Relaxed structures from a DFT study of interstitial H at the Σ3 (112)[1-10] symmetric tilt grain boundary in L12 Al3Sc

They can include metastable forms and reference structures, such as a clean host or a free molecule. Learned potentials proposed many of the starting structures, and made any amorphous part.

A slab (Al180HSc60, net moment 0.2 μB), relaxed in r2SCAN with the first 40 atoms held:
241
Lattice="11.5587 7.0782 0 -11.5587 7.0782 0 0 0 37.88" pbc="T T F"
Sc -2.837 4.815 17.928
Sc 2.929 4.818 17.918
Sc -2.837 11.892 17.928
Sc 2.929 11.896 17.918
Al -5.735 4.847 17.97
Al 0.047 4.75 18.023
Al 5.824 4.847 17.97
Al 0.047 11.828 18.023
Al -9.948 7.14 18.99
Al -1.516 7.138 18.99
Al 1.611 7.14 18.99
Al 10.043 7.139 18.99
Al -7.164 7.185 18.992
Al -4.304 7.18 18.992
Al 4.395 7.185 18.992
Al 7.255 7.18 18.992
Sc 0.047 2.251 20.009
Sc 0.047 9.329 20.009
Al -7.126 4.617 20.231
Al -4.346 4.615 20.234
Al 4.433 4.617 20.231
Al 7.213 4.615 20.234
Al -1.445 4.704 20.295
Al 1.534 4.707 20.292
Al -1.445 11.782 20.295
Al 1.534 11.785 20.292
Sc -2.911 2.212 20.728
Sc 2.998 2.212 20.741
Al -5.736 9.197 20.747
Al 5.823 9.198 20.747
Sc -2.911 9.29 20.728
Sc 2.998 9.29 20.741
Al -7.139 6.947 21.748
Al 4.42 6.946 21.748
Al -10.132 7.026 21.709
Al -1.352 7.026 21.714
Al 1.427 7.026 21.709
Al 10.207 7.026 21.714
Al -4.331 6.947 21.751
Al 7.228 6.947 21.751
Al 9.024 7.085 6.464
Al -2.627 7.169 6.51
Al 0.129 0.616 6.564
Al 0.077 7.699 6.596
H -1.67 4.108 6.653
Al -5.543 7.135 6.69
Al 6.047 7.103 6.697
Al 1.705 9.634 7.122
Al 1.678 2.584 7.152
Al -7.163 9.412 7.232
Al 4.416 9.393 7.24
Al -1.664 9.603 7.188
Al -1.643 2.425 7.284
Al -4.286 9.444 7.283
Al 7.263 9.424 7.29
Sc -0.044 4.969 7.498
Sc -0.05 12.052 7.47
Al -5.752 4.734 7.958
Al 5.794 4.735 7.971
Sc 3.021 4.827 8.024
Sc 3.023 11.892 8.013
Sc -2.969 4.796 8.077
Sc -2.988 11.895 8.111
Al -10.009 7.201 8.79
Al 1.546 7.205 8.792
Al -7.171 7.204 8.934
Al -1.424 7.198 8.918
Al 4.391 7.208 8.942
Al 10.157 7.166 8.934
Al -4.239 7.214 9.025
Al 7.324 7.234 9.037
Sc 0.055 2.484 9.712
Al 2.946 2.46 9.711
Al 2.944 9.533 9.709
Sc 0.053 9.571 9.682
Al -2.852 2.474 9.789
Sc -5.729 9.544 9.838
Al -2.849 9.534 9.776
Sc 5.827 9.548 9.848
Al -1.357 4.873 10.484
Al 1.457 4.876 10.461
Al -1.359 11.939 10.496
Al 1.455 11.953 10.458
Al -7.194 4.844 10.564
Al -4.29 4.84 10.603
Al 4.364 4.844 10.569
Al 7.264 4.838 10.613
Al 0.063 0.132 11.391
Sc -8.629 7.207 11.429
Al -5.741 7.196 11.448
Al 0.059 7.218 11.382
Sc 2.929 7.207 11.432
Sc -2.836 7.194 11.474
Al 5.819 7.199 11.454
Sc 8.73 7.196 11.476
Al 1.488 2.495 12.24
Al 1.484 9.574 12.232
Al -1.379 2.487 12.262
Al -7.183 9.549 12.296
Al -4.285 9.548 12.31
Al 4.374 9.549 12.298
Al 7.271 9.548 12.316
Al -1.379 9.563 12.255
Sc -5.737 4.843 13.086
Al -2.828 4.827 13.086
Al 2.921 4.836 13.066
Sc 5.823 4.843 13.087
Sc 0.049 4.854 13.051
Al -2.827 11.903 13.09
Sc 0.051 11.93 13.054
Al 2.921 11.912 13.065
Al -10.07 7.216 13.932
Al -7.194 7.214 13.937
Al -4.278 7.213 13.949
Al -1.386 7.215 13.943
Al 1.486 7.218 13.93
Al 4.364 7.214 13.938
Al 10.174 7.214 13.945
Al 7.282 7.213 13.952
Sc -2.842 2.479 14.847
Al 0.048 2.48 14.802
Sc 2.937 2.484 14.835
Al -5.734 9.573 14.818
Sc -2.842 9.557 14.847
Al 0.047 9.557 14.799
Sc 2.936 9.562 14.834
Al 5.824 9.573 14.821
Al -7.185 4.87 15.547
Al 1.477 4.853 15.547
Al 4.374 4.87 15.547
Al 1.477 11.93 15.548
Al -1.383 4.85 15.555
Al -4.282 4.867 15.555
Al 7.277 4.866 15.555
Al -1.383 11.927 15.556
Sc -5.734 7.219 16.415
Sc 5.824 7.219 16.416
Sc 0.047 0.117 16.477
Al -8.61 7.219 16.455
Al -2.857 7.215 16.464
Sc 0.047 7.195 16.476
Al 2.947 7.219 16.454
Al 8.702 7.215 16.465
Al -1.449 2.395 17.455
Al 1.544 2.396 17.451
Al -1.449 9.473 17.454
Al 1.544 9.474 17.451
Al -7.156 9.506 17.56
Al -4.309 9.503 17.574
Al 4.403 9.506 17.561
Al 7.25 9.504 17.572
Al -2.857 4.576 22.625
Al 2.944 4.574 22.623
Al -2.857 11.654 22.625
Al 2.944 11.652 22.623
Sc -5.739 4.563 22.656
Sc 0.046 4.615 22.651
Sc 5.82 4.563 22.656
Sc 0.046 11.694 22.651
Al -1.382 2.222 23.289
Al 1.465 2.22 23.291
Al -1.382 9.3 23.289
Al 1.465 9.298 23.291
Al -7.175 9.281 23.356
Al -4.29 9.28 23.35
Al 4.384 9.28 23.356
Al 7.268 9.28 23.35
Sc -8.63 6.974 24.237
Al -5.73 6.965 24.233
Al 0.036 6.984 24.223
Sc 2.929 6.974 24.237
Al 5.828 6.965 24.233
Al 0.036 14.062 24.223
Sc -2.843 6.971 24.262
Sc 8.715 6.971 24.262
Al -7.177 4.61 25.11
Al -4.293 4.61 25.101
Al -1.399 4.611 25.089
Al 1.488 4.612 25.101
Al 4.381 4.61 25.11
Al 7.265 4.61 25.101
Al -1.399 11.689 25.089
Al 1.488 11.69 25.101
Al -2.841 2.234 25.895
Sc 0.035 2.249 25.861
Al 2.933 2.243 25.914
Sc -5.723 9.32 25.879
Al -2.841 9.313 25.895
Sc 0.035 9.328 25.861
Al 2.933 9.321 25.914
Sc 5.836 9.32 25.879
Al -10.111 6.968 26.728
Al -7.14 6.963 26.731
Al 1.448 6.968 26.728
Al 4.419 6.963 26.731
Al -4.29 6.959 26.797
Al -1.398 6.962 26.791
Al 7.269 6.959 26.797
Al 10.16 6.962 26.791
Sc -2.843 4.563 27.541
Sc -2.843 11.641 27.541
Al -5.717 4.586 27.65
Al 0.029 4.587 27.639
Sc 2.933 4.627 27.608
Al 5.842 4.586 27.65
Al 0.029 11.665 27.639
Sc 2.933 11.706 27.608
Al 1.449 2.273 28.44
Al -7.139 9.352 28.442
Al 1.449 9.352 28.44
Al 4.42 9.352 28.442
Al -1.379 2.226 28.45
Al -4.306 9.302 28.455
Al -1.379 9.305 28.45
Al 7.253 9.302 28.455
Al -8.625 7.113 28.991
Al 2.934 7.113 28.991
Al -2.844 6.848 29.329
Al 8.715 6.848 29.329
Sc -5.774 6.953 29.366
Sc 0.089 6.952 29.363
Sc 5.785 6.954 29.366
Sc 0.089 14.031 29.363
Al -7.057 4.49 30.185
Al -4.261 4.541 30.177
Al -1.426 4.542 30.18
Al 1.366 4.492 30.178
Al 4.501 4.49 30.185
Al 7.298 4.541 30.177
Al -1.426 11.62 30.18
Al 1.365 11.57 30.178
Sc -2.84 2.107 30.911
Sc 2.938 2.116 30.923
Al 0.013 2.339 30.922
Sc -2.841 9.185 30.911
Sc 2.938 9.194 30.923
Al -5.701 9.417 30.928
Al 0.013 9.417 30.922
Al 5.858 9.417 30.928
Al -8.631 6.218 31.403
Al 2.927 6.219 31.404

A slab (Al180HSc60, net moment 0.4 μB), relaxed in r2SCAN with the first 40 atoms held:
241
Lattice="11.5587 7.0782 0 -11.5587 7.0782 0 0 0 37.88" pbc="T T F"
Sc -2.837 4.815 17.928
Sc 2.929 4.818 17.918
Sc -2.837 11.892 17.928
Sc 2.929 11.896 17.918
Al -5.735 4.847 17.97
Al 0.047 4.75 18.023
Al 5.824 4.847 17.97
Al 0.047 11.828 18.023
Al -9.948 7.14 18.99
Al -1.516 7.138 18.99
Al 1.611 7.14 18.99
Al 10.043 7.139 18.99
Al -7.164 7.185 18.992
Al -4.304 7.18 18.992
Al 4.395 7.185 18.992
Al 7.255 7.18 18.992
Sc 0.047 2.251 20.009
Sc 0.047 9.329 20.009
Al -7.126 4.617 20.231
Al -4.346 4.615 20.234
Al 4.433 4.617 20.231
Al 7.213 4.615 20.234
Al -1.445 4.704 20.295
Al 1.534 4.707 20.292
Al -1.445 11.782 20.295
Al 1.534 11.785 20.292
Sc -2.911 2.212 20.728
Sc 2.998 2.212 20.741
Al -5.736 9.197 20.747
Al 5.823 9.198 20.747
Sc -2.911 9.29 20.728
Sc 2.998 9.29 20.741
Al -7.139 6.947 21.748
Al 4.42 6.946 21.748
Al -10.132 7.026 21.709
Al -1.352 7.026 21.714
Al 1.427 7.026 21.709
Al 10.207 7.026 21.714
Al -4.331 6.947 21.751
Al 7.228 6.947 21.751
Al -2.624 7.137 6.483
Al 9.007 7.127 6.478
Al 0.002 7.817 6.541
Al 0.119 0.585 6.579
Al -5.536 7.123 6.705
Al 6.11 7.102 6.691
Al 1.754 9.614 7.115
Al -1.621 2.521 7.164
Al 1.693 2.536 7.155
Al 4.444 9.386 7.234
Al -1.729 9.629 7.186
H 1.678 5.974 7.304
Al -7.154 9.399 7.251
Al -4.321 9.449 7.298
Al 7.302 9.445 7.276
Sc -0.048 5.04 7.411
Sc -0.049 12.011 7.477
Al -5.755 4.739 7.981
Al 5.784 4.737 7.981
Sc 3.024 11.896 8.015
Sc -2.974 4.816 8.101
Sc 3.01 4.779 8.091
Sc -3.005 11.92 8.106
Al -10.026 7.193 8.809
Al 1.559 7.22 8.754
Al -1.413 7.203 8.894
Al 4.408 7.196 8.924
Al 10.154 7.205 8.913
Al -7.176 7.198 8.952
Al -4.241 7.226 9.036
Al 7.327 7.237 9.05
Al 2.949 2.434 9.741
Sc 0.066 2.517 9.675
Al 2.957 9.538 9.702
Sc 0.056 9.57 9.673
Al -2.835 2.465 9.776
Al -2.853 9.547 9.78
Sc 5.835 9.545 9.844
Sc -5.731 9.54 9.855
Al -1.36 4.878 10.486
Al 1.453 4.88 10.492
Al -1.359 11.946 10.487
Al 1.458 11.946 10.459
Al -7.193 4.838 10.57
Al -4.291 4.84 10.609
Al 4.374 4.829 10.595
Al 7.266 4.839 10.618
Al 0.063 0.14 11.377
Sc -8.63 7.195 11.442
Al 0.057 7.226 11.387
Sc 2.929 7.2 11.403
Al -5.738 7.19 11.458
Sc -2.831 7.196 11.467
Al 5.818 7.193 11.453
Sc 8.73 7.194 11.475
Al 1.482 2.491 12.238
Al -1.377 9.566 12.249
Al 1.486 9.57 12.226
Al -1.377 2.489 12.25
Al -7.183 9.544 12.306
Al -4.281 9.547 12.314
Al 4.375 9.543 12.295
Al 7.278 9.548 12.31
Sc -5.736 4.837 13.091
Al -2.827 4.827 13.084
Al 2.921 4.839 13.071
Sc 5.826 4.839 13.098
Sc 0.048 4.857 13.05
Al -2.824 11.905 13.088
Sc 0.052 11.933 13.052
Al 2.921 11.908 13.068
Al -10.073 7.217 13.933
Al -7.193 7.211 13.942
Al -1.384 7.219 13.939
Al 1.489 7.22 13.924
Al 4.362 7.213 13.934
Al 10.175 7.218 13.942
Al -4.275 7.212 13.95
Al 7.281 7.213 13.951
Sc -2.843 2.48 14.846
Al 0.046 2.482 14.799
Sc 2.935 2.484 14.839
Al -5.735 9.572 14.824
Sc -2.841 9.558 14.846
Al 0.048 9.558 14.796
Sc 2.936 9.562 14.834
Al 5.823 9.57 14.818
Al -7.184 4.868 15.549
Al 1.477 4.855 15.546
Al 4.372 4.871 15.549
Al 1.477 11.929 15.548
Al -4.281 4.866 15.555
Al -1.384 4.852 15.553
Al 7.278 4.867 15.558
Al -1.382 11.927 15.555
Sc -5.734 7.218 16.416
Sc 5.824 7.218 16.415
Sc 0.046 0.117 16.476
Al -8.611 7.218 16.456
Al -2.857 7.216 16.465
Sc 0.046 7.196 16.475
Al 2.947 7.218 16.453
Al 8.702 7.216 16.465
Al -1.45 2.395 17.456
Al 1.544 2.396 17.453
Al -1.448 9.474 17.455
Al 1.544 9.474 17.45
Al -7.156 9.506 17.562
Al -4.308 9.503 17.576
Al 4.403 9.506 17.559
Al 7.25 9.503 17.575
Al -2.857 4.576 22.625
Al 2.944 4.574 22.623
Al -2.857 11.655 22.625
Al 2.944 11.652 22.623
Sc -5.739 4.563 22.656
Sc 0.046 4.615 22.651
Sc 5.819 4.563 22.656
Sc 0.046 11.694 22.651
Al -1.382 2.222 23.289
Al 1.465 2.219 23.291
Al -1.382 9.3 23.289
Al 1.465 9.298 23.291
Al 7.268 9.28 23.35
Al -7.175 9.281 23.356
Al -4.29 9.28 23.35
Al 4.384 9.28 23.355
Sc -8.63 6.974 24.237
Al -5.73 6.965 24.233
Al 0.036 6.984 24.223
Sc 2.929 6.974 24.237
Al 5.828 6.965 24.233
Al 0.036 14.062 24.223
Sc -2.843 6.971 24.262
Sc 8.715 6.971 24.262
Al -7.177 4.61 25.11
Al -4.293 4.61 25.101
Al -1.399 4.611 25.089
Al 1.488 4.612 25.1
Al 4.381 4.61 25.11
Al 7.265 4.61 25.101
Al -1.399 11.689 25.089
Al 1.488 11.69 25.101
Al -2.841 2.235 25.895
Sc 0.035 2.249 25.861
Al 2.933 2.243 25.914
Sc -5.723 9.32 25.879
Al -2.841 9.313 25.895
Sc 0.035 9.328 25.861
Al 2.933 9.321 25.914
Sc 5.836 9.32 25.879
Al -10.111 6.968 26.728
Al -7.14 6.963 26.731
Al 1.448 6.968 26.728
Al 4.419 6.963 26.731
Al -4.29 6.959 26.797
Al -1.398 6.962 26.791
Al 7.269 6.959 26.797
Al 10.16 6.962 26.791
Sc -2.843 4.563 27.541
Sc -2.843 11.641 27.541
Al -5.717 4.586 27.65
Al 0.029 4.587 27.639
Sc 2.933 4.627 27.608
Al 5.842 4.586 27.65
Al 0.028 11.665 27.639
Sc 2.933 11.706 27.608
Al -1.379 2.226 28.45
Al 1.449 2.273 28.44
Al -7.139 9.352 28.442
Al 1.449 9.351 28.44
Al 4.42 9.352 28.442
Al -4.306 9.302 28.455
Al -1.379 9.305 28.45
Al 7.253 9.302 28.455
Al -8.625 7.113 28.991
Al 2.934 7.113 28.991
Al -2.844 6.848 29.329
Al 8.715 6.848 29.329
Sc -5.774 6.953 29.366
Sc 0.089 6.952 29.363
Sc 5.785 6.953 29.366
Sc 0.089 14.031 29.363
Al -7.057 4.49 30.185
Al -4.261 4.541 30.177
Al -1.426 4.542 30.18
Al 1.366 4.492 30.178
Al 4.501 4.49 30.185
Al 7.298 4.541 30.177
Al -1.426 11.62 30.18
Al 1.365 11.57 30.178
Sc -2.84 2.107 30.911
Sc 2.938 2.116 30.923
Al 0.013 2.339 30.922
Sc -2.841 9.185 30.911
Sc 2.938 9.194 30.923
Al -5.701 9.417 30.928
Al 0.013 9.417 30.922
Al 5.858 9.417 30.928
Al -8.631 6.218 31.403
Al 2.927 6.219 31.404
